Relaxed structures from a DFT study of the reaction O-AlMeCl* + NH3 → O-AlCl(NH2)* + CH4 (co-reactant's ligand exchange; following O-H* + AlMe2Cl → O-AlMeCl* + CH4; the grafted Al is bonded to one O and one OH of the surface) on α-cristobalite SiO2(101) with 4.9 single silanols per nm²

They can include metastable forms and reference structures, such as a clean host or a free molecule. Learned potentials proposed many of the starting structures, and made any amorphous part.

A slab (AlCClH21NO64Si32), relaxed in r2SCAN+rVV10 with the first 40 atoms held:
121
Lattice="12.8567 0 0 -2.0524 12.6918 0 0 0 25" pbc="T T F"
H 7.08 2.814 6
H 3.353 5.987 6
H -0.375 9.16 6
H 8.755 12.333 6
H 1.73 0.184 6.474
H 10.859 3.357 6.474
H 7.132 6.53 6.474
H 3.405 9.703 6.474
O 5.86 1.102 7.332
O 2.133 4.275 7.332
O 11.262 7.448 7.332
O 7.535 10.621 7.332
Si 6.589 2.542 7.355
Si 2.862 5.715 7.355
Si -0.866 8.888 7.355
Si 8.264 12.061 7.355
Si 2.254 0.294 7.843
O 9.266 0.518 7.774
Si 11.383 3.467 7.843
O 5.539 3.691 7.774
Si 7.656 6.64 7.843
O 1.812 6.864 7.774
Si 3.929 9.813 7.843
O 10.942 10.037 7.774
O 0 2.816 7.898
O 9.129 5.989 7.898
O 5.402 9.162 7.898
O 1.675 12.335 7.898
Si 5.232 0.017 8.345
O 2.383 1.84 8.29
Si 1.505 3.19 8.345
O 11.512 5.013 8.29
Si 10.634 6.363 8.345
O 7.785 8.186 8.29
Si 6.907 9.536 8.345
O 4.058 11.358 8.29
O 7.806 2.577 8.414
O 4.078 5.75 8.414
O 0.351 8.923 8.414
O 9.48 12.096 8.414
Si 9.104 1.72 8.847
Si 5.381 4.895 8.85
Si 10.774 11.237 8.849
O 10.409 2.672 8.866
O 6.682 5.85 8.863
Si 1.65 8.065 8.856
O 2.953 9.019 8.863
O -0.776 12.189 8.867
O 5.244 0.632 9.843
O 1.535 3.798 9.841
O 10.674 7.01 9.82
O 6.948 10.185 9.818
O 8.889 1.145 10.34
O 10.517 10.659 10.334
O 5.215 4.332 10.354
O 1.466 7.489 10.356
O 9.29 5.284 11.218
O 5.506 8.49 11.201
Si 4.607 0.377 11.307
O 0.109 2.126 11.291
Si 0.898 3.54 11.298
Si 10.028 6.725 11.263
Si 6.291 9.905 11.256
O 1.758 11.666 11.283
O -0.121 4.745 11.642
O 8.972 7.892 11.617
O 5.262 11.094 11.617
O 3.618 1.6 11.686
Si 11.061 10.8 11.85
Si 9.421 1.317 11.857
Si 5.726 4.546 11.876
Si 1.953 7.695 11.889
O -0.328 10.152 11.948
O 10.883 0.661 12.017
O 7.196 3.926 12.109
O 3.434 7.086 12.108
O 9.562 2.873 12.269
O 5.831 6.108 12.273
O 2.054 9.249 12.294
O -1.663 12.353 12.289
O 5.789 0.379 12.422
Si 12.415 1.043 12.364
O 2.063 3.558 12.422
Si 8.75 4.264 12.362
O 11.192 6.759 12.385
Si 4.975 7.474 12.353
O 7.45 9.91 12.382
Si 1.17 10.607 12.375
O 8.381 0.546 12.828
Si 3.425 2.766 12.795
O 4.686 3.769 12.832
Si -0.35 5.895 12.761
O 0.928 6.879 12.843
Si 8.756 9.03 12.751
O 10.043 10.005 12.83
Si 5.074 12.226 12.754
O -0.259 1.726 13.829
O 8.972 4.957 13.822
O 5.179 8.202 13.803
O 1.228 11.259 13.817
H 9.88 4.927 14.157
O -0.72 5.204 14.191
H 6.078 8.16 14.158
O 8.393 8.323 14.174
H 4.914 10.546 14.215
O 4.879 11.512 14.212
O 3.333 2.167 14.304
H 8.743 7.438 14.324
H -0.273 4.381 14.413
H 0.017 1.142 14.55
H 2.516 1.73 14.588
H 4.508 0.895 15.25
H 3.505 12.311 15.325
Al 1.144 11.488 15.513
N 4.715 0.024 15.751
Cl 1.517 0.127 16.004
H 0.455 9.266 16.529
H 2.204 9.379 16.479
H 4.933 0.267 16.711
C 1.294 9.951 16.681
H 1.299 10.21 17.743

A slab (AlCClH21NO64Si32), relaxed in r2SCAN+rVV10 with the first 40 atoms held:
121
Lattice="12.8567 0 0 -2.0524 12.6918 0 0 0 25" pbc="T T F"
H 7.08 2.814 6
H 3.353 5.987 6
H -0.375 9.16 6
H 8.755 12.333 6
H 1.73 0.184 6.474
H 10.859 3.357 6.474
H 7.132 6.53 6.474
H 3.405 9.703 6.474
O 5.86 1.102 7.332
O 2.133 4.275 7.332
O 11.262 7.448 7.332
O 7.535 10.621 7.332
Si 6.589 2.542 7.355
Si 2.862 5.715 7.355
Si -0.866 8.888 7.355
Si 8.264 12.061 7.355
Si 2.254 0.294 7.843
O 9.266 0.518 7.774
Si 11.383 3.467 7.843
O 5.539 3.691 7.774
Si 7.656 6.64 7.843
O 1.812 6.864 7.774
Si 3.929 9.813 7.843
O 10.942 10.037 7.774
O 0 2.816 7.898
O 9.129 5.989 7.898
O 5.402 9.162 7.898
O 1.675 12.335 7.898
Si 5.232 0.017 8.345
O 2.383 1.84 8.29
Si 1.505 3.19 8.345
O 11.512 5.013 8.29
Si 10.634 6.363 8.345
O 7.785 8.186 8.29
Si 6.907 9.536 8.345
O 4.058 11.358 8.29
O 7.806 2.577 8.414
O 4.078 5.75 8.414
O 0.351 8.923 8.414
O 9.48 12.096 8.414
Si 9.11 1.721 8.849
O 10.409 2.679 8.863
Si 5.378 4.89 8.851
O 6.678 5.849 8.864
Si 1.649 8.066 8.853
O 2.954 9.019 8.865
Si 10.775 11.237 8.85
O -0.774 12.187 8.867
O 5.237 0.635 9.838
O 1.543 3.838 9.818
O 10.684 7.013 9.817
O 6.903 10.171 9.832
O 5.197 4.295 10.343
O 10.519 10.663 10.336
O 8.952 1.152 10.352
O 1.459 7.493 10.353
O 0.179 2.103 11.228
O 9.227 5.33 11.192
Si 4.621 0.387 11.311
Si 0.905 3.55 11.265
Si 10.017 6.742 11.253
O 5.5 8.518 11.304
Si 6.294 9.931 11.306
O 1.82 11.646 11.323
O -0.154 4.72 11.614
O 8.994 7.936 11.6
O 3.596 1.582 11.679
O 5.296 11.132 11.712
Si 11.084 10.812 11.845
Si 9.471 1.378 11.87
Si 5.703 4.499 11.868
Si 1.941 7.663 11.888
O -0.303 10.161 11.918
O 10.936 0.753 12.11
O 7.182 3.895 12.095
O 3.42 7.052 12.111
O 9.592 2.945 12.243
O 5.816 6.069 12.226
Si 8.721 4.298 12.34
O 2.048 9.208 12.346
O -1.625 12.365 12.269
O 5.821 0.457 12.397
Si 12.494 1.076 12.368
O 2.072 3.607 12.379
O 11.174 6.734 12.384
Si 4.964 7.428 12.379
O 7.49 9.941 12.391
Si 1.187 10.593 12.388
Si -0.372 5.857 12.747
O 8.419 0.627 12.832
Si 3.381 2.747 12.787
O 4.674 3.719 12.84
O 0.909 6.844 12.834
Si 8.787 9.053 12.756
O 10.08 10.021 12.842
Si 5.101 12.32 12.79
O -0.131 1.767 13.827
O 8.924 5.008 13.797
O 1.223 11.211 13.85
O 5.117 8.024 13.889
H 0.776 1.737 14.165
O 2.991 2.141 14.24
H 9.821 4.953 14.157
O -0.721 5.151 14.174
H 6.023 8.176 14.191
O 8.434 8.318 14.166
H -0.371 4.265 14.32
H 8.721 7.402 14.263
O 4.902 11.654 14.264
H 3.598 1.562 14.723
H 2.884 8.885 14.851
H 3.903 10.141 14.938
H 4.463 12.229 14.913
N 3.101 9.706 15.413
Al 1.602 10.991 15.512
Cl 4.696 0.111 16.188
H 3.438 9.36 16.307
H -0.083 9.323 16.451
C 0.242 10.332 16.722
H -0.65 10.963 16.695
H 0.574 10.299 17.763

A slab (AlCClH21NO64Si32), relaxed in r2SCAN+rVV10 with the first 40 atoms held:
121
Lattice="12.8567 0 0 -2.0524 12.6918 0 0 0 25" pbc="T T F"
H 7.08 2.814 6
H 3.353 5.987 6
H -0.375 9.16 6
H 8.755 12.333 6
H 1.73 0.184 6.474
H 10.859 3.357 6.474
H 7.132 6.53 6.474
H 3.405 9.703 6.474
O 5.86 1.102 7.332
O 2.133 4.275 7.332
O 11.262 7.448 7.332
O 7.535 10.621 7.332
Si 6.589 2.542 7.355
Si 2.862 5.715 7.355
Si -0.866 8.888 7.355
Si 8.264 12.061 7.355
Si 2.254 0.294 7.843
O 9.266 0.518 7.774
Si 11.383 3.467 7.843
O 5.539 3.691 7.774
Si 7.656 6.64 7.843
O 1.812 6.864 7.774
Si 3.929 9.813 7.843
O 10.942 10.037 7.774
O 0 2.816 7.898
O 9.129 5.989 7.898
O 5.402 9.162 7.898
O 1.675 12.335 7.898
Si 5.232 0.017 8.345
O 2.383 1.84 8.29
Si 1.505 3.19 8.345
O 11.512 5.013 8.29
Si 10.634 6.363 8.345
O 7.785 8.186 8.29
Si 6.907 9.536 8.345
O 4.058 11.358 8.29
O 7.806 2.577 8.414
O 4.078 5.75 8.414
O 0.351 8.923 8.414
O 9.48 12.096 8.414
Si 1.649 8.066 8.847
Si 10.775 11.239 8.841
Si 9.108 1.719 8.852
O 10.407 2.678 8.861
Si 5.376 4.89 8.854
O 6.679 5.846 8.864
O 2.953 9.018 8.867
O -0.773 12.187 8.867
O 5.295 0.659 9.824
O 1.55 3.837 9.822
O 10.655 7.002 9.828
O 6.905 10.153 9.839
O 8.955 1.13 10.347
O 5.175 4.305 10.346
O 1.441 7.486 10.343
O 10.526 10.656 10.325
O 0.149 2.144 11.238
O 1.843 11.664 11.228
Si 4.67 0.393 11.282
Si 0.921 3.563 11.274
O 9.242 5.348 11.282
Si 10.019 6.762 11.29
Si 6.323 9.928 11.33
O 5.543 8.509 11.369
O 3.628 1.58 11.625
O -0.095 4.766 11.637
O 9.023 7.97 11.664
O 5.309 11.125 11.712
Si -1.726 10.843 11.806
Si 9.468 1.355 11.869
Si 5.705 4.487 11.868
Si 1.977 7.686 11.853
O -0.26 10.175 11.884
O 7.177 3.855 12.036
O 3.435 7.036 12.042
O 10.941 0.728 12.102
O 9.598 2.926 12.215
O -1.579 12.398 12.211
O 5.825 6.047 12.254
O 2.099 9.24 12.273
Si 1.243 10.622 12.306
O 5.816 0.402 12.418
Si 12.49 1.082 12.357
O 2.089 3.585 12.392
Si 8.702 4.262 12.365
O 11.215 6.774 12.388
Si 4.97 7.405 12.411
O 7.546 9.973 12.39
O 8.423 0.61 12.839
Si 3.403 2.713 12.759
O 4.678 3.7 12.843
Si -0.334 5.904 12.754
Si 8.85 9.117 12.801
Si 5.115 12.289 12.833
O 0.923 6.936 12.851
O 10.178 10.056 12.856
O -0.131 1.727 13.834
O 1.269 11.258 13.774
O 8.791 4.872 13.863
O 5.175 7.915 13.933
H 0.782 1.708 14.155
O 3.033 2.006 14.181
H 9.666 5.029 14.233
O -0.641 5.255 14.213
H 0.242 8.305 14.313
O 8.739 8.503 14.292
O 5.011 11.712 14.333
H 3.461 1.164 14.369
H -0.289 4.38 14.402
H 4.478 8.401 14.392
H -1.052 9.298 14.434
H 7.916 8.068 14.536
H 4.294 11.125 14.599
N -0.2 9.003 14.918
Al 1.044 10.513 15.325
H -0.503 8.505 15.752
Cl 2.882 9.448 15.809
H -0.705 12.003 16.424
C 0.278 11.617 16.716
H 0.906 12.485 16.935
H 0.147 11.085 17.661

A slab (AlCClH21NO64Si32), relaxed in r2SCAN+rVV10 with the first 40 atoms held:
121
Lattice="12.8567 0 0 -2.0524 12.6918 0 0 0 25" pbc="T T F"
H 7.08 2.814 6
H 3.353 5.987 6
H -0.375 9.16 6
H 8.755 12.333 6
H 1.73 0.184 6.474
H 10.859 3.357 6.474
H 7.132 6.53 6.474
H 3.405 9.703 6.474
O 5.86 1.102 7.332
O 2.133 4.275 7.332
O 11.262 7.448 7.332
O 7.535 10.621 7.332
Si 6.589 2.542 7.355
Si 2.862 5.715 7.355
Si -0.866 8.888 7.355
Si 8.264 12.061 7.355
Si 2.254 0.294 7.843
O 9.266 0.518 7.774
Si 11.383 3.467 7.843
O 5.539 3.691 7.774
Si 7.656 6.64 7.843
O 1.812 6.864 7.774
Si 3.929 9.813 7.843
O 10.942 10.037 7.774
O 0 2.816 7.898
O 9.129 5.989 7.898
O 5.402 9.162 7.898
O 1.675 12.335 7.898
Si 5.232 0.017 8.345
O 2.383 1.84 8.29
Si 1.505 3.19 8.345
O 11.512 5.013 8.29
Si 10.634 6.363 8.345
O 7.785 8.186 8.29
Si 6.907 9.536 8.345
O 4.058 11.358 8.29
O 7.806 2.577 8.414
O 4.078 5.75 8.414
O 0.351 8.923 8.414
O 9.48 12.096 8.414
Si 9.109 1.721 8.849
Si 10.775 11.237 8.85
O 10.408 2.679 8.863
Si 5.378 4.89 8.852
O 6.678 5.848 8.864
Si 1.649 8.065 8.852
O 2.954 9.019 8.865
O -0.774 12.187 8.866
O 5.239 0.638 9.837
O 1.543 3.838 9.819
O 10.679 7.012 9.819
O 6.906 10.173 9.831
O 8.95 1.146 10.349
O 5.199 4.297 10.345
O 10.523 10.659 10.335
O 1.458 7.492 10.352
O 0.178 2.11 11.234
O 9.235 5.331 11.207
Si 4.626 0.39 11.311
Si 0.909 3.553 11.269
Si 10.021 6.744 11.26
O 5.517 8.514 11.308
Si 6.301 9.932 11.305
O 1.825 11.649 11.321
O -0.145 4.727 11.622
O 8.999 7.937 11.615
O 3.601 1.583 11.681
O 5.295 11.128 11.706
Si 11.095 10.812 11.84
Si 9.476 1.369 11.865
Si 5.71 4.498 11.869
Si 1.951 7.665 11.883
O -0.293 10.158 11.914
O 10.941 0.742 12.099
O 7.188 3.888 12.089
O 3.429 7.049 12.096
O 9.599 2.936 12.235
O 5.825 6.066 12.233
Si 8.727 4.288 12.344
O 2.063 9.211 12.337
O -1.611 12.367 12.256
O 5.827 0.457 12.395
Si 12.496 1.071 12.365
O 2.077 3.607 12.382
O 11.184 6.741 12.387
Si 4.971 7.425 12.378
O 7.499 9.953 12.388
Si 1.196 10.591 12.384
O 8.426 0.617 12.831
Si 3.388 2.748 12.79
O 4.682 3.719 12.843
Si -0.362 5.867 12.751
O 0.922 6.851 12.837
Si 8.794 9.065 12.76
O 10.091 10.027 12.842
Si 5.104 12.315 12.786
O -0.137 1.748 13.831
O 8.927 4.977 13.81
O 1.23 11.205 13.848
O 5.109 8.022 13.889
H 0.767 1.712 14.174
O 3 2.142 14.243
H 9.821 4.919 14.172
O -0.711 5.171 14.183
H 6.011 8.176 14.198
O 8.432 8.351 14.178
H 8.765 7.459 14.318
O 4.903 11.641 14.256
H -0.326 4.305 14.355
H 3.612 1.568 14.726
H 2.872 8.844 14.948
H 3.884 10.114 14.907
H 4.474 12.216 14.911
N 3.101 9.707 15.435
Al 1.604 10.997 15.511
Cl 4.711 0.111 16.184
H 3.471 9.435 16.342
H -0.212 9.428 16.375
C 0.238 10.362 16.726
H -0.577 11.085 16.817
H 0.613 10.183 17.738

A slab (AlClH17NO64Si32), relaxed in r2SCAN+rVV10 with the first 40 atoms held:
116
Lattice="12.8567 0 0 -2.0524 12.6918 0 0 0 25" pbc="T T F"
H 7.08 2.814 6
H 3.353 5.987 6
H -0.375 9.16 6
H 8.755 12.333 6
H 1.73 0.184 6.474
H 10.859 3.357 6.474
H 7.132 6.53 6.474
H 3.405 9.703 6.474
O 5.86 1.102 7.332
O 2.133 4.275 7.332
O 11.262 7.448 7.332
O 7.535 10.621 7.332
Si 6.589 2.542 7.355
Si 2.862 5.715 7.355
Si -0.866 8.888 7.355
Si 8.264 12.061 7.355
Si 2.254 0.294 7.843
O 9.266 0.518 7.774
Si 11.383 3.467 7.843
O 5.539 3.691 7.774
Si 7.656 6.64 7.843
O 1.812 6.864 7.774
Si 3.929 9.813 7.843
O 10.942 10.037 7.774
O 0 2.816 7.898
O 9.129 5.989 7.898
O 5.402 9.162 7.898
O 1.675 12.335 7.898
Si 5.232 0.017 8.345
O 2.383 1.84 8.29
Si 1.505 3.19 8.345
O 11.512 5.013 8.29
Si 10.634 6.363 8.345
O 7.785 8.186 8.29
Si 6.907 9.536 8.345
O 4.058 11.358 8.29
O 7.806 2.577 8.414
O 4.078 5.75 8.414
O 0.351 8.923 8.414
O 9.48 12.096 8.414
Si 1.644 8.061 8.844
Si 9.105 1.719 8.857
O 10.408 2.672 8.865
Si 5.377 4.898 8.864
O 6.685 5.844 8.861
O 2.951 9.015 8.867
Si 10.782 11.238 8.853
O -0.776 12.197 8.861
O 5.238 0.655 9.832
O 1.531 3.827 9.825
O 10.638 7.001 9.826
O 6.986 10.158 9.826
O 1.39 7.439 10.309
O 10.611 10.66 10.349
O 8.91 1.151 10.364
O 5.182 4.408 10.394
O 0.048 2.176 11.228
O 5.502 8.466 11.196
Si 6.304 9.868 11.248
O 1.694 11.703 11.232
Si 4.551 0.411 11.27
Si 0.849 3.584 11.261
O 9.223 5.324 11.267
Si 9.984 6.757 11.277
O 5.267 11.091 11.516
O -0.163 4.796 11.591
O 8.959 7.956 11.627
O 3.594 1.643 11.655
Si 1.898 7.663 11.824
Si 9.381 1.348 11.904
Si 5.632 4.612 11.943
Si 11.076 10.882 11.887
O 3.37 7.033 12.005
O 2.048 9.234 12.142
O 10.857 0.763 12.157
O 7.103 3.995 12.166
O -0.321 10.258 12.166
O -1.664 12.454 12.241
O 9.431 2.901 12.322
O 5.744 0.367 12.384
Si 12.412 1.134 12.375
O 1.995 3.589 12.401
Si 8.658 4.319 12.414
O 5.723 6.158 12.421
O 11.157 6.786 12.388
Si 4.862 7.531 12.369
O 7.409 9.897 12.423
Si 1.24 10.62 12.368
Si 5.027 12.213 12.633
Si -0.392 5.911 12.746
O 8.34 0.492 12.832
Si 3.334 2.774 12.796
O 0.882 6.908 12.832
Si 8.773 9.08 12.79
O 9.995 10.135 12.82
O 4.59 3.786 12.864
O 4.939 8.438 13.712
O -0.208 1.82 13.834
O 1.647 11.198 13.798
O 8.868 5.01 13.871
H 5.032 10.375 13.946
O 4.658 11.289 14.009
H 0.687 1.747 14.195
O 2.975 2.111 14.228
H 9.775 5.064 14.2
O -0.729 5.185 14.162
H -0.382 4.298 14.305
H 8.371 7.493 14.31
O 8.668 8.407 14.251
H 4.199 8.592 14.389
H 3.61 1.561 14.71
Al 2.967 11.133 14.894
N 3.215 9.434 15.53
H 2.357 8.9 15.628
Cl 5.012 0.186 16.113
H 3.726 9.308 16.397

A slab (AlClH17NO64Si32), relaxed in r2SCAN+rVV10 with the first 40 atoms held:
116
Lattice="12.8567 0 0 -2.0524 12.6918 0 0 0 25" pbc="T T F"
H 7.08 2.814 6
H 3.353 5.987 6
H -0.375 9.16 6
H 8.755 12.333 6
H 1.73 0.184 6.474
H 10.859 3.357 6.474
H 7.132 6.53 6.474
H 3.405 9.703 6.474
O 5.86 1.102 7.332
O 2.133 4.275 7.332
O 11.262 7.448 7.332
O 7.535 10.621 7.332
Si 6.589 2.542 7.355
Si 2.862 5.715 7.355
Si -0.866 8.888 7.355
Si 8.264 12.061 7.355
Si 2.254 0.294 7.843
O 9.266 0.518 7.774
Si 11.383 3.467 7.843
O 5.539 3.691 7.774
Si 7.656 6.64 7.843
O 1.812 6.864 7.774
Si 3.929 9.813 7.843
O 10.942 10.037 7.774
O 0 2.816 7.898
O 9.129 5.989 7.898
O 5.402 9.162 7.898
O 1.675 12.335 7.898
Si 5.232 0.017 8.345
O 2.383 1.84 8.29
Si 1.505 3.19 8.345
O 11.512 5.013 8.29
Si 10.634 6.363 8.345
O 7.785 8.186 8.29
Si 6.907 9.536 8.345
O 4.058 11.358 8.29
O 7.806 2.577 8.414
O 4.078 5.75 8.414
O 0.351 8.923 8.414
O 9.48 12.096 8.414
Si 1.645 8.062 8.843
Si 10.783 11.239 8.849
Si 9.105 1.717 8.855
O 10.407 2.672 8.866
Si 5.377 4.897 8.865
O 6.685 5.844 8.862
O 2.952 9.015 8.866
O -0.776 12.198 8.861
O 5.243 0.66 9.829
O 1.531 3.833 9.823
O 10.62 6.988 9.835
O 6.994 10.167 9.821
O 1.396 7.443 10.311
O 10.619 10.66 10.346
O 8.915 1.124 10.353
O 5.178 4.405 10.392
O 0.026 2.207 11.225
O 5.541 8.46 11.197
Si 6.313 9.877 11.243
O 1.702 11.713 11.228
Si 4.558 0.42 11.268
Si 0.848 3.602 11.261
Si 9.995 6.775 11.307
O 9.228 5.351 11.35
O 5.258 11.085 11.507
O -0.149 4.825 11.596
O 3.599 1.65 11.652
O 8.989 7.993 11.655
Si 1.92 7.675 11.82
Si 9.39 1.332 11.89
Si 5.64 4.602 11.94
Si -1.756 10.91 11.872
O 3.392 7.046 11.992
O 10.867 0.745 12.15
O 7.103 3.963 12.143
O 2.069 9.247 12.132
O -0.307 10.269 12.161
O -1.629 12.485 12.202
O 9.44 2.888 12.276
O 5.751 0.372 12.382
Si 12.416 1.145 12.363
O 1.993 3.588 12.4
Si 8.651 4.293 12.444
O 5.734 6.148 12.416
O 11.188 6.822 12.397
Si 4.889 7.526 12.364
O 7.423 9.938 12.415
Si 1.256 10.628 12.362
Si 5.03 12.209 12.626
O 8.351 0.477 12.825
Si 3.336 2.778 12.794
Si -0.368 5.937 12.756
O 0.91 6.93 12.84
Si 8.792 9.135 12.785
O 10.011 10.196 12.825
O 4.59 3.789 12.866
O 4.952 8.451 13.7
O -0.205 1.807 13.833
O 1.655 11.2 13.798
O 8.806 4.862 13.946
H 5.01 10.352 13.913
O 4.663 11.276 13.999
H 0.698 1.757 14.177
O 2.973 2.109 14.224
O -0.687 5.222 14.179
H 9.674 5.151 14.247
O 8.657 8.4 14.217
H -0.388 4.315 14.304
H 4.218 8.574 14.382
H 3.612 1.566 14.706
Al 2.977 11.133 14.891
H 8.8 8.905 15.018
N 3.217 9.439 15.538
H 2.36 8.905 15.635
Cl 5.031 0.19 16.108
H 3.729 9.313 16.404

A slab (AlClH17NO64Si32), relaxed in r2SCAN+rVV10 with the first 40 atoms held:
116
Lattice="12.8567 0 0 -2.0524 12.6918 0 0 0 25" pbc="T T F"
H 7.08 2.814 6
H 3.353 5.987 6
H -0.375 9.16 6
H 8.755 12.333 6
H 1.73 0.184 6.474
H 10.859 3.357 6.474
H 7.132 6.53 6.474
H 3.405 9.703 6.474
O 5.86 1.102 7.332
O 2.133 4.275 7.332
O 11.262 7.448 7.332
O 7.535 10.621 7.332
Si 6.589 2.542 7.355
Si 2.862 5.715 7.355
Si -0.866 8.888 7.355
Si 8.264 12.061 7.355
Si 2.254 0.294 7.843
O 9.266 0.518 7.774
Si 11.383 3.467 7.843
O 5.539 3.691 7.774
Si 7.656 6.64 7.843
O 1.812 6.864 7.774
Si 3.929 9.813 7.843
O 10.942 10.037 7.774
O 0 2.816 7.898
O 9.129 5.989 7.898
O 5.402 9.162 7.898
O 1.675 12.335 7.898
Si 5.232 0.017 8.345
O 2.383 1.84 8.29
Si 1.505 3.19 8.345
O 11.512 5.013 8.29
Si 10.634 6.363 8.345
O 7.785 8.186 8.29
Si 6.907 9.536 8.345
O 4.058 11.358 8.29
O 7.806 2.577 8.414
O 4.078 5.75 8.414
O 0.351 8.923 8.414
O 9.48 12.096 8.414
Si 1.644 8.061 8.844
Si 9.105 1.719 8.856
O 10.408 2.672 8.866
Si 5.377 4.898 8.864
O 6.685 5.844 8.861
O 2.951 9.014 8.866
Si 10.782 11.238 8.853
O -0.776 12.198 8.861
O 5.237 0.655 9.831
O 1.53 3.828 9.825
O 10.64 7.002 9.825
O 6.987 10.156 9.827
O 1.389 7.439 10.31
O 10.612 10.661 10.349
O 8.911 1.153 10.364
O 5.183 4.408 10.395
O 0.045 2.181 11.23
O 5.498 8.469 11.198
Si 6.304 9.868 11.25
O 1.692 11.706 11.232
Si 4.55 0.413 11.27
Si 0.848 3.587 11.262
O 9.22 5.327 11.262
Si 9.982 6.76 11.274
O 5.271 11.095 11.516
O -0.164 4.801 11.592
O 8.959 7.961 11.619
O 3.594 1.646 11.655
Si 1.895 7.665 11.825
Si 9.381 1.351 11.904
Si 5.631 4.614 11.944
Si 11.075 10.885 11.887
O 3.366 7.034 12.009
O 2.047 9.236 12.142
O 10.856 0.766 12.159
O 7.103 3.998 12.17
O -0.322 10.261 12.168
O -1.665 12.457 12.239
O 9.431 2.905 12.319
O 5.743 0.368 12.384
Si 12.411 1.137 12.377
O 1.994 3.592 12.4
Si 8.658 4.323 12.412
O 5.722 6.162 12.42
O 11.152 6.789 12.388
Si 4.859 7.533 12.371
O 7.407 9.894 12.427
Si 1.24 10.623 12.368
Si 5.027 12.216 12.633
Si -0.396 5.915 12.747
O 8.338 0.498 12.833
Si 3.333 2.777 12.795
O 0.877 6.913 12.835
Si 8.775 9.079 12.788
O 9.992 10.139 12.818
O 4.589 3.789 12.865
O 4.937 8.439 13.714
O -0.207 1.82 13.836
O 1.648 11.2 13.798
O 8.877 5.015 13.867
H 5.033 10.379 13.949
O 4.659 11.292 14.009
H 0.689 1.75 14.193
O 2.972 2.113 14.227
H 9.785 5.059 14.194
O -0.739 5.19 14.162
O 8.679 8.396 14.245
H -0.383 4.307 14.31
H 8.424 7.469 14.299
H 4.199 8.59 14.393
H 3.607 1.565 14.71
Al 2.968 11.14 14.894
N 3.217 9.446 15.54
H 2.36 8.915 15.65
Cl 5.013 0.201 16.104
H 3.735 9.327 16.403

A slab (AlClH17NO64Si32), relaxed in r2SCAN+rVV10 with the first 40 atoms held:
116
Lattice="12.8567 0 0 -2.0524 12.6918 0 0 0 25" pbc="T T F"
H 7.08 2.814 6
H 3.353 5.987 6
H -0.375 9.16 6
H 8.755 12.333 6
H 1.73 0.184 6.474
H 10.859 3.357 6.474
H 7.132 6.53 6.474
H 3.405 9.703 6.474
O 5.86 1.102 7.332
O 2.133 4.275 7.332
O 11.262 7.448 7.332
O 7.535 10.621 7.332
Si 6.589 2.542 7.355
Si 2.862 5.715 7.355
Si -0.866 8.888 7.355
Si 8.264 12.061 7.355
Si 2.254 0.294 7.843
O 9.266 0.518 7.774
Si 11.383 3.467 7.843
O 5.539 3.691 7.774
Si 7.656 6.64 7.843
O 1.812 6.864 7.774
Si 3.929 9.813 7.843
O 10.942 10.037 7.774
O 0 2.816 7.898
O 9.129 5.989 7.898
O 5.402 9.162 7.898
O 1.675 12.335 7.898
Si 5.232 0.017 8.345
O 2.383 1.84 8.29
Si 1.505 3.19 8.345
O 11.512 5.013 8.29
Si 10.634 6.363 8.345
O 7.785 8.186 8.29
Si 6.907 9.536 8.345
O 4.058 11.358 8.29
O 7.806 2.577 8.414
O 4.078 5.75 8.414
O 0.351 8.923 8.414
O 9.48 12.096 8.414
Si 9.105 1.719 8.848
Si 5.379 4.893 8.849
O 10.41 2.673 8.863
O 6.681 5.847 8.866
Si 1.648 8.068 8.864
O 2.957 9.013 8.863
Si 10.774 11.238 8.85
O -0.775 12.191 8.866
O 5.307 0.654 9.822
O 1.548 3.792 9.846
O 10.675 7.009 9.82
O 6.901 10.148 9.841
O 8.9 1.147 10.339
O 5.191 4.301 10.345
O 10.521 10.678 10.341
O 1.434 7.54 10.378
Si 4.662 0.302 11.249
O 9.246 5.307 11.2
O 1.867 11.566 11.159
O 0.087 2.12 11.263
Si 0.885 3.523 11.285
Si 10.015 6.733 11.26
Si 6.3 9.922 11.323
O 5.528 8.496 11.359
O 3.575 1.473 11.58
O -0.105 4.733 11.65
O 8.984 7.915 11.622
O 5.306 11.132 11.701
Si 9.408 1.342 11.862
Si 5.703 4.496 11.869
Si 1.925 7.706 11.92
O -0.3 10.208 11.925
Si 11.075 10.823 11.854
O 10.868 0.676 12.048
O 7.181 3.902 12.094
O 3.395 7.064 12.073
O 9.578 2.908 12.239
Si 8.73 4.276 12.343
O 5.746 6.04 12.296
Si 1.204 10.643 12.337
O -1.666 12.378 12.304
O 5.766 0.389 12.418
Si 12.399 1.058 12.363
O 2.066 3.478 12.415
O 11.178 6.728 12.383
Si 4.925 7.434 12.429
O 2.018 9.245 12.402
O 7.504 9.939 12.403
Si 3.42 2.647 12.648
O 8.357 0.621 12.836
O 4.681 3.619 12.799
Si -0.365 5.875 12.772
Si 8.794 9.042 12.776
O 10.087 10.013 12.84
Si 5.068 12.262 12.846
O 0.902 6.868 12.86
O 1.244 11.5 13.681
O -0.236 1.793 13.806
O 8.925 4.975 13.804
O 4.995 7.995 13.939
O 3.188 1.827 14.127
H 9.826 4.963 14.157
O -0.721 5.146 14.186
O 8.502 8.335 14.204
H 5.78 8.455 14.249
H -0.436 4.231 14.287
H 8.66 7.387 14.274
O 4.876 11.616 14.292
H -0.022 1.216 14.555
H 2.456 2.203 14.643
Al 3.368 0.038 14.852
H 4.155 12.018 14.861
N 4.921 0.075 15.783
Cl 1.536 0.185 15.993
H 5.276 0.977 16.076
H 2.917 12.167 16.599
